Relaxed surfaces of Al7Cd3B12 (P31m)

Miller indices refer to the conventional cell with roughly a = 5.2 Å, c = 32.4 Å. A slab's termination, or an adsorbate's site, needn't be the most stable one. Unless it was free, the lattice is the bulk crystal's, which may come from another functional.

A (10-13) slab (105 Al, 180 B and 45 Cd atoms), relaxed in r2SCAN with the first 90 atoms held:
330
Lattice="5.171 0 0 2.5855 34.7927 0 0 0 36.7353" pbc="T T F"
B 3.446 28.783 15.642
B 6.896 28.782 15.642
B 4.31 25.229 15.777
B 6.032 25.23 15.777
Cd 3.444 13.89 15.89
B 1.721 21.721 15.925
B 3.45 21.709 15.919
Al 2.586 2.5 15.97
B 4.31 18.167 16.054
B 6.031 18.187 16.061
Cd 4.311 10.713 16.171
Al 5.171 30.245 16.256
Cd 3.449 7.431 16.419
Al 2.586 26.715 16.397
Al 5.171 23.193 16.541
B 1.72 0.456 16.732
B 3.449 0.477 16.741
Al 2.586 19.677 16.687
Al 4.317 4.519 16.831
Al 5.171 16.149 16.829
B 3.446 31.718 16.871
B 6.896 31.725 16.873
B 4.31 28.205 17.022
B 6.032 28.205 17.022
B 3.449 24.654 17.152
B 6.893 24.654 17.152
Al 5.171 1.87 17.324
Cd 6.04 13.316 17.261
B 4.311 21.146 17.299
B 6.031 21.133 17.294
B 1.724 17.59 17.433
B 3.446 17.609 17.443
Cd 1.723 10.136 17.55
Al 5.171 33.187 17.488
Al 2.586 29.668 17.633
Cd 0.864 6.857 17.791
Al 2.586 22.614 17.917
Al 5.171 19.1 18.064
B 3.446 34.694 18.117
B 6.896 34.673 18.107
Al 1.707 3.948 18.195
Al 2.586 15.629 18.229
B 4.311 31.147 18.255
B 6.032 31.14 18.252
B 3.449 27.629 18.398
B 6.893 27.629 18.398
B 4.31 24.078 18.528
B 6.032 24.079 18.528
Cd 3.444 12.742 18.632
Al 2.586 1.347 18.724
B 1.725 20.567 18.681
B 3.446 20.555 18.676
B 4.308 17.014 18.809
B 6.036 17.033 18.817
Cd 4.308 9.561 18.924
Al 2.586 32.611 18.865
Al 5.171 29.09 19.009
Cd 3.444 6.28 19.17
Al 2.586 25.562 19.151
Al 5.171 22.038 19.294
B 4.311 34.095 19.489
B 6.032 34.116 19.497
Al 4.317 3.378 19.558
Al 5.171 14.997 19.583
B 3.45 30.565 19.627
B 6.891 30.571 19.629
B 4.31 27.053 19.773
B 6.032 27.053 19.773
B 3.446 23.501 19.908
B 6.896 23.5 19.908
Cd 6.029 12.161 20.021
Al 5.171 0.771 20.101
B 4.306 19.992 20.056
B 6.036 19.98 20.05
B 1.724 16.438 20.185
B 3.446 16.458 20.191
Cd 1.725 8.984 20.302
Al 2.586 28.515 20.387
Al 5.171 24.986 20.528
Cd 0.864 5.702 20.55
Al 2.586 21.464 20.672
Al 5.171 17.947 20.818
B 3.449 33.54 20.872
B 6.891 33.519 20.863
Al 1.732 2.79 20.962
Al 2.586 14.42 20.96
B 4.311 29.996 21.004
B 6.032 29.989 21.001
B 3.446 26.476 21.153
B 6.896 26.476 21.153
Cd 3.508 18.102 6.997
Al 2.651 20.815 7.026
Cd 4.089 15.286 7.722
B 6.017 21.75 7.827
B 4.377 21.803 7.858
Al 5.134 4.375 8.025
Cd 6.197 17.24 8.185
Al 2.568 1.232 8.398
B 1.784 3.441 8.415
B 3.345 3.394 8.417
Al 2.6 23.324 8.436
Al 5.171 19.798 8.503
B 0.773 0.131 8.617
B 4.381 0.148 8.621
Cd 1.548 14.397 8.828
Cd 5.742 9.182 8.954
B 4.359 24.659 9.102
B 5.997 24.654 9.104
Al 4.4 6.73 9.249
Cd 1.884 11.625 9.185
B 1.759 21.157 9.194
B 3.451 21.173 9.198
Al 2.588 26.196 9.545
Al 2.577 33.041 9.498
B 0.826 3.165 9.824
B 4.331 3.151 9.808
Al 5.184 22.628 9.818
Al 2.601 19.178 9.918
B 4.333 34.507 9.973
B 5.996 34.5 9.971
Al 2.602 4.546 10.15
Cd 4.276 13.208 10.154
B 3.392 31.149 10.23
B 6.94 31.145 10.234
Cd 3.267 16.456 10.312
B 4.357 27.552 10.317
B 5.998 27.556 10.317
B 3.439 24.058 10.447
B 6.915 24.057 10.443
Al 1.753 6.987 10.455
Cd 3.258 9.389 10.469
B 6.039 20.503 10.545
Al 5.165 32.395 10.484
Al 5.174 1.181 10.559
B 4.328 20.507 10.553
Al 2.585 28.997 10.677
Al 5.178 25.562 11
B 1.725 2.728 11.236
B 3.436 2.758 11.249
Al 5.162 18.467 11.276
B 3.434 34.029 11.398
B 6.897 34.036 11.4
Cd 5.87 15.706 11.526
B 4.321 30.488 11.511
B 6.01 30.488 11.509
B 3.434 27 11.675
B 6.92 26.998 11.674
Al 5.187 4.226 11.762
B 4.321 23.471 11.813
B 6.031 23.463 11.813
Al 4.387 6.911 11.907
Cd 1.685 12.769 11.933
B 1.736 19.92 11.92
B 3.45 19.94 11.921
Cd 5.88 9.687 12.161
Al 2.58 31.97 12.194
Al 5.175 28.448 12.275
Al 2.59 24.945 12.414
B 0.85 2.209 12.626
B 4.316 2.211 12.618
Al 5.176 21.416 12.557
Al 2.557 17.898 12.679
B 4.316 33.458 12.748
B 6.021 33.453 12.746
B 3.435 29.916 12.882
B 6.899 29.92 12.882
Al 1.78 6.186 12.993
Cd 3.369 15.078 13.028
B 4.319 26.383 13.034
B 6.031 26.386 13.035
Al 2.582 3.571 13.199
B 1.732 22.884 13.176
B 3.446 22.873 13.173
Cd 4.276 12.108 13.26
B 4.314 19.31 13.285
B 6.033 19.334 13.293
Al 5.169 0.114 13.386
Al 5.169 31.411 13.486
Cd 3.296 9.09 13.672
Al 5.174 24.348 13.788
Al 2.587 20.832 13.928
B 1.727 1.611 13.983
B 3.444 1.621 13.994
Al 5.166 17.353 14.091
B 3.444 32.87 14.135
B 6.895 32.876 14.138
Al 4.312 5.608 14.219
B 4.307 29.356 14.264
B 6.03 29.357 14.266
Cd 5.972 14.55 14.433
B 3.445 25.814 14.405
B 6.9 25.814 14.405
B 4.315 22.292 14.55
B 6.03 22.287 14.55
Al 5.177 3.059 14.613
B 1.723 18.736 14.672
B 3.452 18.75 14.673
Al 5.17 34.33 14.734
Cd 1.7 11.486 14.785
Cd 0.773 8.129 14.929
Al 2.585 30.816 14.881
Al 5.172 27.301 15.025
Al 2.587 23.769 15.162
B 4.312 1.033 15.363
B 0.861 1.05 15.374
Al 2.577 16.712 15.444
Al 1.732 5.1 15.513
B 4.308 32.3 15.506
B 6.031 32.288 15.5
B 4.307 22.932 21.276
B 6.032 22.931 21.275
B 1.724 19.414 21.433
B 3.443 19.402 21.427
Al 2.581 0.153 21.451
Cd 3.488 11.525 21.528
B 4.307 15.858 21.571
B 6.025 15.88 21.583
Al 2.584 31.461 21.605
Al 5.171 27.941 21.769
Cd 4.509 8.664 21.976
Al 5.17 20.889 22.046
Cd 3.362 5.811 22.084
Al 4.263 2.272 22.217
Al 2.583 17.364 22.211
B 4.317 32.955 22.225
B 6.031 32.966 22.226
Al 5.157 13.883 22.366
B 3.446 29.419 22.39
B 6.897 29.421 22.39
B 4.31 25.913 22.525
B 6.032 25.913 22.525
B 1.723 22.36 22.641
B 3.445 22.359 22.641
B 4.307 18.836 22.815
B 6.027 18.824 22.811
Al 2.588 34.44 22.808
B 1.716 15.265 22.952
B 3.436 15.289 22.957
Al 5.179 30.886 22.989
Cd 0.976 10.911 23.127
Al 2.584 27.38 23.146
Cd 0.92 4.38 23.224
Al 5.17 23.86 23.28
Al 2.583 20.312 23.422
B 3.443 32.405 23.596
B 6.898 32.368 23.589
Al 1.76 1.67 23.71
Cd 2.1 8.143 23.715
Al 2.577 13.255 23.788
B 4.308 28.863 23.777
B 6.033 28.855 23.776
B 3.449 25.349 23.895
B 6.893 25.342 23.894
B 4.309 21.788 24.015
B 6.028 21.787 24.015
B 3.445 18.25 24.193
B 1.715 18.263 24.2
Al 5.201 33.881 24.18
B 4.305 14.716 24.334
B 6.006 14.734 24.342
Cd 4.845 6.746 24.399
Al 5.171 26.806 24.548
Cd 3.472 3.854 24.556
Al 2.586 23.289 24.614
Cd 3.576 10.481 24.819
Al 5.167 19.749 24.81
Al 4.428 1.091 24.968
Al 2.576 16.245 25.022
B 4.314 31.844 24.975
B 6.026 31.833 24.96
Al 5.132 12.73 25.114
B 3.44 28.311 25.168
B 6.9 28.305 25.164
B 4.316 24.775 25.281
B 6.026 24.774 25.282
B 1.719 21.225 25.387
B 3.448 21.225 25.387
Al 2.595 33.212 25.501
B 4.306 17.714 25.588
B 6.02 17.704 25.582
B 1.723 14.179 25.746
B 3.409 14.206 25.754
Al 2.585 26.231 25.839
Al 5.167 29.771 25.786
Al 2.583 19.195 26.22
B 6.906 31.225 26.324
B 3.427 31.26 26.333
Al 1.807 0.63 26.422
B 4.323 27.744 26.55
B 6.017 27.733 26.544
Cd 1.298 9.916 26.639
Al 5.152 15.672 26.636
B 3.439 24.179 26.613
B 6.904 24.177 26.613
Cd 1.494 6.855 26.846
B 4.312 20.723 26.773
B 6.026 20.724 26.773
Cd 4.016 8.34 26.86
B 4.358 13.547 27.024
B 5.921 13.539 27.002
B 1.726 17.169 27.021
B 3.426 17.167 27.017
Al 5.2 32.722 26.954
Cd 1.399 3.773 27.103
Cd 4.052 5.327 27.062
Al 2.563 12.492 27.162
Al 2.58 29.168 27.33
Al 2.584 22.189 27.365
Cd 3.969 2.41 27.468
Al 5.17 18.765 27.528
Al 5.169 25.77 27.518
B 5.985 30.73 27.715
B 4.342 30.772 27.74
Al 7.128 34.548 27.709
B 3.396 27.027 27.808
B 6.944 27.026 27.807
B 4.336 23.669 28.036
B 6.005 23.669 28.04
B 1.738 20.2 28.199
B 3.43 20.201 28.198
B 4.375 16.902 28.391
B 5.946 16.892 28.384
Al 2.544 31.844 28.396
Al 2.586 25.095 28.523
Al 5.168 21.73 28.946
Al 2.578 18.144 29.147
B 1.818 23.129 29.293
B 3.357 23.121 29.294
B 4.387 19.626 29.451
B 5.951 19.635 29.453

A (11-25) slab (105 Al, 180 B and 45 Cd atoms), relaxed in r2SCAN with the first 120 atoms held:
330
Lattice="8.9565 0 0 -4.4783 34.6001 0 0 0 26.3714" pbc="T T F"
B 1.491 0.753 10.988
B 4.478 0.754 10.991
B 7.465 0.753 10.988
B 0 7.664 10.996
B 2.988 7.662 10.992
B 5.969 7.662 10.992
B -1.49 28.462 10.976
B 1.49 28.462 10.976
B 4.478 28.464 10.98
Al 0 15.428 11.564
Al 3 15.437 11.587
Al 5.957 15.437 11.587
B 0 1.074 11.787
B 2.987 1.075 11.79
B 5.969 1.075 11.79
B 1.49 7.992 11.792
B 4.478 7.99 11.787
B 7.467 7.992 11.792
B -2.987 28.766 11.785
B 0 28.765 11.783
B 2.987 28.766 11.785
Cd -1.494 21.463 11.938
Cd 1.494 21.463 11.938
Cd 4.478 21.464 11.94
Al 1.493 2.89 11.987
Al 7.464 2.89 11.987
Al 2.986 9.785 11.997
Al 5.971 9.785 11.997
Al -1.493 30.606 11.972
Al 1.493 30.606 11.972
B 0 4.712 12.184
B 2.987 4.711 12.181
B 5.969 4.711 12.181
B -1.491 11.62 12.185
B 1.491 11.62 12.185
B 4.478 11.622 12.188
Cd 0 18.421 12.231
Cd 2.982 18.423 12.236
Cd 5.974 18.423 12.236
B -2.988 32.391 12.181
B 0 32.393 12.185
B 2.988 32.391 12.181
Cd -1.487 24.724 12.48
Cd 1.487 24.724 12.48
Cd 4.478 24.728 12.489
B 1.491 5.033 12.983
B 4.478 5.032 12.98
B 7.465 5.033 12.983
B 0 11.921 12.991
B 2.988 11.923 12.996
B 5.968 11.923 12.996
B -1.49 32.726 12.978
B 1.49 32.726 12.978
B 4.478 32.725 12.974
Al 4.478 27.694 13.145
Al 0 6.823 13.19
Al 2.986 6.826 13.189
Al 5.971 6.826 13.189
Al -1.493 13.72 13.199
Al 1.493 13.72 13.199
Al 4.478 13.666 13.221
Al -1.493 27.639 13.167
Al 1.493 27.639 13.167
Al -2.986 34.526 13.181
Al 0 34.528 13.18
Al 2.986 34.526 13.181
B 0 1.72 13.389
B 2.987 1.719 13.386
B 5.969 1.719 13.386
B 1.49 8.628 13.39
B 4.478 8.63 13.394
B 7.466 8.628 13.39
B -2.988 29.428 13.374
B 0 29.43 13.378
B 2.988 29.428 13.374
Al -1.479 16.403 13.985
Al 1.479 16.403 13.985
Al 4.478 16.394 13.963
B 1.491 2.041 14.188
B 4.478 2.04 14.185
B 7.465 2.041 14.188
B 0 8.956 14.185
B 2.988 8.958 14.19
B 5.968 8.958 14.19
B -1.492 29.732 14.183
B 1.492 29.732 14.183
B 4.478 29.731 14.181
Cd 0 22.43 14.338
Cd 2.984 22.429 14.336
Cd 5.972 22.429 14.336
Al 2.986 3.856 14.385
Al 5.971 3.856 14.385
Al 1.493 10.751 14.395
Al 7.464 10.751 14.395
Al -2.986 31.572 14.371
Al 2.986 31.572 14.371
B 1.491 5.677 14.58
B 4.478 5.678 14.582
B 7.466 5.677 14.58
B 0 12.588 14.586
B 2.987 12.587 14.584
B 5.969 12.587 14.584
Cd -1.496 19.389 14.634
Cd 1.496 19.389 14.634
Cd 4.478 19.387 14.629
B -1.49 33.357 14.579
B 1.49 33.357 14.579
B 4.478 33.359 14.583
Cd -2.992 25.69 14.878
Cd 0 25.694 14.888
Cd 2.992 25.69 14.878
B 0 5.998 15.378
B 2.987 5.999 15.381
B 5.97 5.999 15.381
B -1.49 12.889 15.394
B 1.49 12.889 15.394
B 4.478 12.887 15.389
B -2.988 33.693 15.376
B 0 33.691 15.372
B 2.988 33.693 15.376
Al 3.057 8.086 7.336
Al 5.89 8.093 7.342
Al 1.41 1.134 7.432
Cd -1.498 23.526 7.391
Cd 1.497 23.526 7.393
Cd 4.478 23.519 7.417
B 2.862 2.777 7.53
B 1.537 9.631 7.517
B 7.421 9.64 7.521
B 5.877 3.013 7.62
B 4.476 9.734 7.632
B -2.985 30.691 7.625
B 2.984 30.742 7.626
Al 0.027 33.187 7.735
B -0.072 2.894 7.786
Al -1.478 26.136 7.81
Al 1.48 26.137 7.812
Al 4.476 26.129 7.811
B -0.002 31 7.789
B 4.372 3.095 8.05
B 0 9.962 8.04
B 7.36 3.15 8.096
B 1.435 3.277 8.147
B 5.978 10.174 8.147
Cd 0 21.138 8.117
Cd 2.982 21.128 8.105
Cd 5.974 21.127 8.102
B -1.523 30.814 8.099
B 1.518 30.828 8.101
B 4.48 30.79 8.093
B 2.976 10.168 8.157
Al 2.955 4.993 8.342
Al 0.005 5.094 8.282
Al 5.971 5.08 8.328
Al 2.996 32.823 8.292
Al -1.45 11.783 8.381
Al 1.453 11.778 8.38
Al -2.993 32.748 8.358
Al 4.476 11.826 8.465
B 1.508 6.633 8.616
B 7.456 6.648 8.614
B 4.468 6.654 8.587
B -1.5 34.363 8.621
B 1.517 34.363 8.639
B 4.509 34.353 8.594
B -2.985 27.324 8.731
B 0 27.33 8.712
B 2.984 27.336 8.725
Cd 0 16.728 8.873
Cd 2.978 16.738 8.899
Cd 5.978 16.742 8.906
Al -1.479 14.366 9.198
Al 1.48 14.364 9.196
Al 4.479 14.407 9.217
B 0.002 7.041 9.35
B 1.504 0.114 9.413
B 4.484 0.091 9.369
B 7.477 0.14 9.356
B 2.988 7.04 9.381
B 5.966 7.049 9.382
B -1.487 27.726 9.397
B 1.486 27.732 9.395
B 4.478 27.714 9.406
Al 6.01 1.862 9.545
Al 2.944 29.561 9.549
Al 1.48 8.815 9.645
Al 7.486 8.814 9.645
Cd -1.489 19.154 9.642
Cd 1.491 19.15 9.641
Cd 4.476 19.157 9.622
Al -2.948 29.546 9.555
Al 3.013 1.91 9.661
B 4.471 3.734 9.766
B 7.459 3.773 9.78
B 1.466 3.85 9.796
B 0.001 10.693 9.775
B 2.99 10.779 9.808
B 5.967 10.779 9.805
B -1.495 31.423 9.796
B 1.492 31.422 9.796
B 4.478 31.393 9.812
Cd -2.984 23.522 10.138
Cd 0 23.545 10.126
Cd 2.984 23.531 10.135
B -0.015 4.086 10.567
B 2.977 4.053 10.564
B 5.956 4.055 10.553
B 1.489 10.972 10.581
B 4.479 11.004 10.593
B 7.468 10.972 10.58
B -2.989 31.719 10.567
B 0 31.727 10.563
B 2.988 31.725 10.564
Al 1.487 5.879 10.812
Al 4.477 5.861 10.774
Al 7.46 5.863 10.8
Al -0.001 26.703 10.821
Al -1.468 33.522 10.77
Al 1.491 33.521 10.757
Al 4.471 33.551 10.778
Al 0.001 12.708 10.87
Al 2.978 12.782 10.867
Al 5.978 12.782 10.868
Al -2.975 26.64 10.868
Al 2.976 26.643 10.862
Al 2.991 0.882 15.547
Al 0.001 14.613 15.528
Al 2.975 14.668 15.489
Al 5.983 14.665 15.493
Al -2.968 28.587 15.55
Al -0.006 28.639 15.545
Al 0.003 0.901 15.584
Al 5.974 0.898 15.557
Al 1.467 7.83 15.595
Al 4.486 7.799 15.592
Al 7.465 7.831 15.607
Al 2.965 28.569 15.551
B 1.501 2.712 15.799
B 4.494 2.675 15.795
B 7.48 2.711 15.81
B -0.001 9.622 15.805
B 2.989 9.629 15.802
B 5.968 9.622 15.806
B -1.489 30.388 15.792
B 1.486 30.363 15.804
B 4.476 30.376 15.768
Al 0.004 17.265 16.231
Al 3.002 17.302 16.21
Al 5.961 17.3 16.211
B 3.013 2.914 16.565
B 0.008 3.029 16.597
B 5.977 2.991 16.582
B 1.493 9.931 16.57
B 7.465 9.93 16.571
B 4.478 9.959 16.554
B -2.988 30.636 16.55
B 2.985 30.63 16.556
B -0.001 30.695 16.602
Al 1.468 4.85 16.708
Al -1.486 32.564 16.714
Al 1.48 32.561 16.715
Al 7.431 4.899 16.815
Al 2.946 11.8 16.814
Al 6.015 11.784 16.818
B 2.974 6.639 16.957
B 5.957 6.608 17.016
B -0.006 6.662 17.001
B -1.488 13.596 16.975
B 1.489 13.601 16.973
B 4.479 13.615 16.965
Cd -1.478 22.36 16.965
Cd 1.495 22.359 16.956
Cd 4.486 22.37 16.977
B -2.989 34.344 16.973
B -0.001 34.341 17.004
B 2.991 34.336 16.972
Cd 0.005 19.958 17.542
Cd 2.992 19.972 17.534
Cd 5.976 19.969 17.529
Cd 4.475 27.028 17.53
B 2.986 14.035 17.635
B 5.972 14.025 17.639
B 2.971 0.149 17.738
B 5.979 0.137 17.738
B 1.499 6.993 17.749
B 7.439 6.991 17.731
B 0.001 14.022 17.654
Cd -1.469 27.097 17.72
B 0.011 0.132 17.767
B 4.447 6.995 17.782
Cd 2.973 24.65 17.84
Cd 0.031 24.696 17.757
Cd -2.958 24.639 17.868
Al 4.475 29.68 17.933
Al 7.461 1.706 18.023
Al 1.529 1.789 18.014
Al 2.994 8.603 18.01
Al 4.473 1.689 18.069
Al 5.959 8.53 18.072
Al -1.448 29.727 18.071
Al 1.438 29.739 18.107
B 3.043 3.502 18.21
Cd 1.536 27.115 18.196
B -2.979 31.297 18.19
B 2.976 31.302 18.193
B 6.075 3.63 18.266
B 0.106 3.674 18.322
B 1.523 10.533 18.269
B 4.476 10.549 18.282
B 7.437 10.519 18.268
B -0.002 31.496 18.33
Al -1.481 15.332 18.353
Al 1.48 15.336 18.353
Al 4.481 15.343 18.359
B 4.55 3.885 18.571
Al -0.028 8.173 18.628
B 0.002 10.365 18.578
Al -1.504 17.873 18.594
Al 1.514 17.875 18.595
Al 4.484 17.881 18.6
B 7.556 3.763 18.75
B 5.971 10.608 18.746
B 2.986 10.658 18.746
B 4.479 31.736 18.734
B 1.617 3.992 18.842
Al 3.058 5.638 18.947
B -1.542 31.842 18.861
B 1.537 31.848 18.856
Al -3.055 33.356 19.045
Al 3.063 33.354 19.043

A (2-1-15) slab (105 Al, 180 B and 45 Cd atoms), relaxed in r2SCAN with the first 111 atoms held:
330
Lattice="8.9565 0 0 4.4783 34.6001 0 0 0 26.3714" pbc="T T F"
B 2.987 6.147 10.986
B 5.969 6.147 10.986
B 8.957 6.146 10.989
B 4.478 26.916 10.994
B 7.466 26.918 10.99
B 10.447 26.918 10.99
B 5.969 33.837 10.99
B 8.957 33.836 10.993
B 11.944 33.837 10.99
B 1.49 5.803 11.78
B 4.478 5.805 11.775
B 7.467 5.803 11.78
B 5.969 26.607 11.797
B 8.957 26.609 11.793
B 11.944 26.607 11.797
B 4.478 33.515 11.789
B 7.465 33.514 11.792
B 10.448 33.514 11.792
Al 2.986 3.989 11.976
Al 5.971 3.989 11.976
Al 7.464 24.809 12.001
Al 10.449 24.809 12.001
Al 5.971 31.694 11.987
Al 11.942 31.694 11.987
B 1.49 2.189 12.179
B 4.478 2.188 12.183
B 7.466 2.189 12.179
B 2.988 22.989 12.195
B 5.968 22.989 12.195
B 8.957 22.987 12.199
B 4.478 29.879 12.186
B 7.465 29.88 12.184
B 10.448 29.88 12.184
Cd 2.984 15.345 12.833
Cd 5.972 15.345 12.833
Cd 8.957 15.344 12.836
B 2.988 1.873 12.984
B 5.968 1.873 12.984
B 8.957 1.875 12.979
B 4.478 22.648 12.987
B 7.465 22.647 12.989
B 10.448 22.647 12.989
B 5.969 29.556 12.985
B 8.957 29.557 12.982
B 11.944 29.556 12.985
Cd 4.478 18.282 13.096
Cd 7.47 18.286 13.086
Cd 10.443 18.286 13.086
Al 1.493 0.064 13.183
Al 4.478 0.061 13.182
Al 7.464 0.064 13.183
Al 8.957 6.904 13.15
Al 2.986 6.958 13.172
Al 5.971 6.958 13.172
Al 1.479 9.313 13.201
Al 4.478 9.322 13.178
Al 7.478 9.313 13.201
Al 2.986 20.876 13.204
Al 5.971 20.876 13.204
Al 8.957 20.932 13.226
Al 4.478 27.766 13.192
Al 7.464 27.764 13.191
Al 10.449 27.764 13.191
Cd 2.982 11.981 13.339
Cd 5.974 11.981 13.339
Cd 8.957 11.983 13.334
B 1.491 5.181 13.385
B 4.478 5.18 13.387
B 7.465 5.181 13.385
B 5.968 25.952 13.388
B 8.957 25.95 13.393
B 11.945 25.952 13.388
B 4.478 32.87 13.392
B 7.466 32.871 13.389
B 10.448 32.871 13.389
B 2.988 4.837 14.178
B 5.968 4.837 14.178
B 8.957 4.839 14.174
B 4.478 25.643 14.192
B 7.466 25.641 14.196
B 10.447 25.641 14.196
B 5.97 32.548 14.19
B 8.957 32.549 14.187
B 11.944 32.548 14.19
Al 1.493 3.023 14.375
Al 7.464 3.023 14.375
Al 5.971 23.843 14.399
Al 11.942 23.843 14.399
Al 7.464 30.728 14.385
Al 10.449 30.728 14.385
B 2.988 1.223 14.577
B 5.969 1.223 14.577
B 8.957 1.222 14.581
B 4.478 22.021 14.598
B 7.467 22.023 14.593
B 10.446 22.023 14.593
B 5.969 28.914 14.582
B 8.957 28.913 14.585
B 11.944 28.914 14.582
Cd 4.478 14.378 15.234
Cd 7.462 14.379 15.232
Cd 10.451 14.379 15.232
B 1.49 0.907 15.382
B 4.478 0.909 15.378
B 7.467 0.907 15.382
B 2.987 21.681 15.387
B 5.97 21.681 15.387
B 8.957 21.682 15.385
B 4.478 28.591 15.38
B 7.465 28.59 15.383
B 10.448 28.59 15.383
Al 7.539 26.526 7.338
Al 10.364 26.519 7.341
Al 5.885 33.459 7.436
B 6.014 25 7.518
B 11.899 24.994 7.523
B 7.34 31.82 7.53
B 1.491 3.904 7.635
B 7.463 3.861 7.636
B 8.954 24.888 7.621
B 10.355 31.584 7.62
Al 4.506 1.431 7.76
B 4.476 3.624 7.799
B 4.407 31.697 7.781
Cd 2.984 17.726 7.963
Cd 5.963 17.745 7.97
Cd 8.956 17.741 7.972
Cd 7.459 20.373 8.047
Cd 10.454 20.368 8.049
B 2.954 3.789 8.111
B 5.996 3.778 8.112
B 8.957 3.812 8.106
Cd 4.476 20.392 8.063
B 4.478 24.663 8.062
B 5.914 31.314 8.147
B 11.838 31.448 8.094
B 8.85 31.499 8.051
B 7.457 24.462 8.164
B 10.454 24.459 8.157
Al 7.473 1.78 8.308
Al 2.976 8.833 8.344
Al 5.981 8.829 8.341
Al 8.957 8.823 8.323
Cd 8.955 13.748 8.325
Cd 5.962 13.786 8.348
Al 3.027 22.86 8.293
Al 5.93 22.864 8.293
Al 4.484 29.503 8.287
Al 10.448 29.522 8.338
Al 1.487 1.846 8.361
Cd 2.981 13.848 8.378
Al 8.954 22.804 8.393
Al 7.432 29.606 8.351
B 2.98 0.238 8.627
B 5.995 0.24 8.649
B 8.986 0.245 8.602
Al 1.526 11.198 8.608
Al 7.419 11.187 8.617
Al 4.464 11.266 8.643
B 8.946 27.942 8.589
B 11.935 27.949 8.621
B 5.985 27.962 8.623
B 1.493 7.314 8.734
B 7.464 7.31 8.733
B 4.478 7.353 8.724
B 2.994 6.874 9.376
B 5.963 6.874 9.377
B 8.957 6.873 9.384
B 4.479 27.563 9.357
B 7.466 27.562 9.386
B 10.444 27.553 9.387
B 5.982 34.475 9.416
B 8.962 34.499 9.371
B 11.957 34.451 9.361
Al 1.531 5.077 9.544
Al 7.42 5.061 9.542
Al 10.487 32.737 9.547
Al 5.95 25.778 9.646
Al 11.97 25.778 9.648
Al 7.492 32.687 9.662
B 2.982 3.164 9.797
B 5.972 3.163 9.796
B 8.956 3.192 9.813
B 7.469 23.789 9.79
B 10.444 23.788 9.787
B 4.479 23.883 9.757
B 5.945 30.746 9.799
B 11.935 30.825 9.784
B 8.948 30.866 9.77
Cd 7.458 16.027 9.987
Cd 10.436 16.1 10.083
Cd 4.479 16.289 10.211
B 1.488 2.881 10.573
B 4.478 2.874 10.569
B 7.467 2.875 10.569
B 8.957 23.532 10.573
B 5.97 23.568 10.562
B 11.944 23.569 10.562
B 4.462 30.508 10.569
B 7.454 30.543 10.567
B 10.433 30.541 10.556
Cd 8.957 19.199 10.684
Cd 2.991 19.257 10.671
Cd 5.97 19.252 10.673
Al 8.949 1.04 10.783
Al 3.009 1.068 10.779
Al 5.971 1.069 10.768
Al 5.967 28.714 10.814
Al 8.954 28.73 10.777
Al 11.937 28.73 10.803
Al 4.476 7.896 10.855
Al 1.498 7.955 10.875
Al 7.458 7.952 10.878
Al 3.003 10.323 10.902
Al 5.941 10.321 10.898
Al 8.957 10.328 10.872
Al 7.464 21.773 10.852
Al 10.45 21.772 10.851
Al 4.479 21.863 10.855
Cd 7.453 13.042 10.989
Cd 10.447 13.04 10.985
Cd 4.471 13.156 11.03
Al 7.476 19.825 15.432
Al 10.447 19.828 15.438
Al 4.478 19.881 15.431
Al 4.483 5.987 15.5
Al 1.488 6.064 15.495
Al 7.46 6.051 15.494
Al 5.989 8.445 15.539
Al 8.918 8.449 15.523
Al 3.008 8.414 15.551
Cd 2.97 17.114 15.624
Cd 5.936 17.099 15.621
Al 5.946 26.762 15.597
Al 8.964 26.787 15.59
Al 11.944 26.761 15.608
Al 4.48 33.704 15.598
Al 7.47 33.721 15.56
Al 10.453 33.704 15.572
Cd 8.927 17.136 15.668
B 2.989 4.26 15.804
B 5.968 4.254 15.804
B 8.957 4.289 15.79
Cd 1.477 11.018 15.795
Cd 4.512 11.067 15.799
B 7.469 24.944 15.8
B 4.478 24.956 15.805
B 10.445 24.95 15.803
B 5.98 31.892 15.809
B 8.971 31.923 15.807
B 11.957 31.894 15.821
Cd 7.511 11.358 16.01
B 4.478 3.944 16.607
B 1.488 4.026 16.564
B 7.47 4.018 16.565
B 8.958 24.623 16.556
B 5.976 24.656 16.573
B 11.94 24.657 16.574
B 4.487 31.577 16.607
B 10.455 31.614 16.595
B 7.489 31.693 16.579
Al 3.006 2.07 16.723
Al 5.943 2.067 16.722
Al 5.941 29.748 16.71
Al 7.415 22.715 16.829
Al 10.505 22.735 16.832
Al 11.897 29.697 16.831
B 5.964 20.846 16.945
B 3.005 20.87 16.949
B 1.49 0.284 16.993
B 4.477 0.287 17.022
B 7.469 0.292 16.992
B 8.962 20.906 16.95
B 4.472 27.93 17.004
B 7.453 27.947 16.957
B 10.436 27.97 17.013
B 4.482 20.287 17.567
B 7.473 20.418 17.574
B 10.454 20.445 17.575
Cd 2.862 12.976 17.712
B 5.978 27.59 17.75
B 11.916 27.587 17.729
Al 4.481 7.446 17.842
Al 7.436 7.438 17.84
Cd 5.964 13.299 17.783
Cd 8.953 13.843 17.847
B 8.927 27.569 17.77
B 4.489 34.508 17.79
B 7.449 34.491 17.759
B 10.456 34.504 17.761
Al 8.957 5.098 17.933
Al 1.519 7.443 17.85
Al 3.017 5.055 18.017
Al 5.94 5.057 18.013
Al 2.917 18.89 17.99
Al 6.04 18.885 18.021
Al 8.967 18.946 18.029
Al 7.471 25.963 18.002
Al 6.002 32.842 18.027
Al 11.944 32.927 18.044
Al 10.441 26.028 18.053
Al 8.951 32.943 18.091
B 1.501 3.424 18.209
B 7.458 3.426 18.218
Cd 8.956 9.833 18.245
Cd 4.217 15.68 18.236
B 7.523 31.133 18.236
B 4.479 3.231 18.321
Cd 2.985 9.922 18.33
Cd 5.983 9.927 18.287
Cd 7.204 16.282 18.337
B 6.003 24.027 18.258
B 8.958 23.988 18.251
B 11.918 24.041 18.256
B 4.588 30.943 18.325
B 10.555 30.998 18.285
Cd 10.335 16.432 18.395
B 4.482 24.209 18.571
Al 4.452 26.404 18.626
B 9.029 30.748 18.603
B 8.96 2.993 18.741
B 7.466 23.891 18.723
B 10.452 23.939 18.725
B 6.014 2.902 18.848
B 6.097 30.618 18.84
B 12.039 30.86 18.754
B 2.942 2.899 18.854
Al 7.564 28.978 18.926
Al 1.419 1.348 19.036
Al 7.55 1.352 19.03
